Relaxed structures: F-43m GaN(100) on Pm-3m KMgF3(100)

8 cells of GaN(100) on 5 of KMgF3(100), with [001] along [012]; the film is strained by −1.8% and −1.8% in the plane and +2.0% along its normal. The learned potential PET-MAD placed the film on the substrate, for up to three pairs of terminations. DFT then relaxed up to 6 Å on each side of the interface, with the rest of the substrate held and the rest of the film rigid, and the same atoms of each slab alone.

The strained slab of F-43m GaN(100) alone (72 Ga and 72 N atoms), relaxed in r2SCAN+rVV10:
144
Lattice="3.95 7.9 0 -7.9 3.95 0 0 0 34.56" pbc="T T F"
N -1.566 4.264 6.976
N -4.539 6.565 6.974
N 1.386 8.54 6.974
N -3.541 10.189 6.975
Ga -3.386 1.782 8.113
Ga -0.74 3.125 8.113
Ga -4.514 5.159 8.113
Ga -1.59 5.672 8.112
Ga 1.411 7.134 8.113
Ga -5.361 7.707 8.112
Ga -2.715 9.05 8.113
Ga -3.565 11.597 8.113
N 0.899 3.441 9.156
N -6.014 4.428 9.156
N -0.089 6.403 9.156
N -1.076 9.366 9.157
N -2.063 2.453 9.363
N -3.052 5.415 9.363
N 2.873 7.39 9.363
N -4.038 8.378 9.363
Ga -5.508 2.951 10.352
Ga 0.417 4.926 10.352
Ga -6.519 5.906 10.352
Ga -0.594 7.88 10.352
Ga -1.564 0.974 10.457
Ga -2.563 3.932 10.456
Ga -3.539 6.899 10.457
Ga -4.538 9.857 10.456
N -1.046 4.438 11.545
N -5.057 6.393 11.545
N 0.868 8.368 11.545
N -3.021 10.363 11.546
N -0.063 1.474 11.55
N -4.065 3.432 11.55
N 1.861 5.407 11.55
N -2.038 7.399 11.55
Ga -3.555 1.952 12.688
Ga -0.573 2.954 12.688
Ga -7.483 3.934 12.688
Ga -4.545 4.922 12.688
Ga -1.558 5.909 12.688
Ga 1.38 6.897 12.688
Ga -5.53 7.877 12.688
Ga -2.548 8.879 12.688
N -2.064 2.453 13.83
N 0.899 3.441 13.83
N -6.014 4.428 13.83
N -3.051 5.416 13.83
N -0.089 6.403 13.83
N 2.874 7.391 13.83
N -4.039 8.378 13.83
N -1.076 9.366 13.83
Ga -1.57 0.972 14.976
Ga -5.52 2.947 14.976
Ga -2.558 3.934 14.976
Ga 0.405 4.922 14.976
Ga -6.508 5.909 14.976
Ga -3.545 6.897 14.976
Ga -0.583 7.884 14.976
Ga -4.533 9.859 14.976
N -0.089 1.466 16.122
N -4.039 3.441 16.122
N -1.076 4.428 16.122
N 1.886 5.416 16.122
N -5.026 6.403 16.122
N -2.064 7.391 16.122
N 0.899 8.378 16.122
N -3.051 10.353 16.122
Ga -3.545 1.959 17.268
Ga -0.583 2.947 17.268
Ga -7.495 3.934 17.268
Ga -4.533 4.922 17.268
Ga -1.57 5.909 17.268
Ga 1.392 6.897 17.268
Ga -5.52 7.884 17.268
Ga -2.558 8.872 17.268
N -2.064 2.453 18.414
N 0.899 3.441 18.414
N -6.014 4.428 18.414
N -3.051 5.416 18.414
N -0.089 6.403 18.414
N 2.874 7.391 18.414
N -4.039 8.378 18.414
N -1.076 9.366 18.414
Ga -1.57 0.972 19.561
Ga -5.52 2.947 19.561
Ga -2.558 3.934 19.561
Ga 0.405 4.922 19.561
Ga -6.508 5.909 19.561
Ga -3.545 6.897 19.561
Ga -0.583 7.884 19.561
Ga -4.533 9.859 19.561
N -0.089 1.466 20.707
N -4.039 3.441 20.707
N -1.076 4.428 20.707
N 1.886 5.416 20.707
N -5.026 6.403 20.707
N -2.064 7.391 20.707
N 0.899 8.378 20.707
N -3.051 10.353 20.707
Ga -3.545 1.959 21.853
Ga -0.583 2.947 21.853
Ga -7.495 3.934 21.853
Ga -4.533 4.922 21.853
Ga -1.57 5.909 21.853
Ga 1.392 6.897 21.853
Ga -5.52 7.884 21.853
Ga -2.558 8.872 21.853
N -2.065 2.453 23.006
N 0.899 3.437 22.996
N -6.014 4.428 23.006
N -3.051 5.412 22.996
N -0.09 6.403 23.006
N 2.874 7.387 22.996
N -4.04 8.378 23.006
N -1.076 9.362 22.996
Ga -1.567 0.957 24.131
Ga -5.517 2.932 24.131
Ga -2.562 3.946 24.139
Ga 0.408 4.907 24.131
Ga -6.512 5.921 24.139
Ga -3.542 6.882 24.131
Ga -0.587 7.896 24.139
Ga -4.537 9.871 24.139
N -0.095 1.457 25.29
N -4.045 3.432 25.29
N -1.072 4.424 25.291
N 1.88 5.407 25.29
N -5.022 6.399 25.291
N -2.07 7.382 25.29
N 0.903 8.374 25.291
N -3.046 10.349 25.291
Ga -3.311 2.025 26.427
Ga -0.812 2.858 26.423
Ga -7.261 4 26.427
Ga -4.762 4.833 26.423
Ga -1.336 5.975 26.427
Ga 1.163 6.808 26.423
Ga -5.286 7.95 26.427
Ga -2.787 8.783 26.423
N -2.092 2.538 27.65
N -6.042 4.513 27.65
N -0.117 6.488 27.65
N -4.067 8.463 27.65
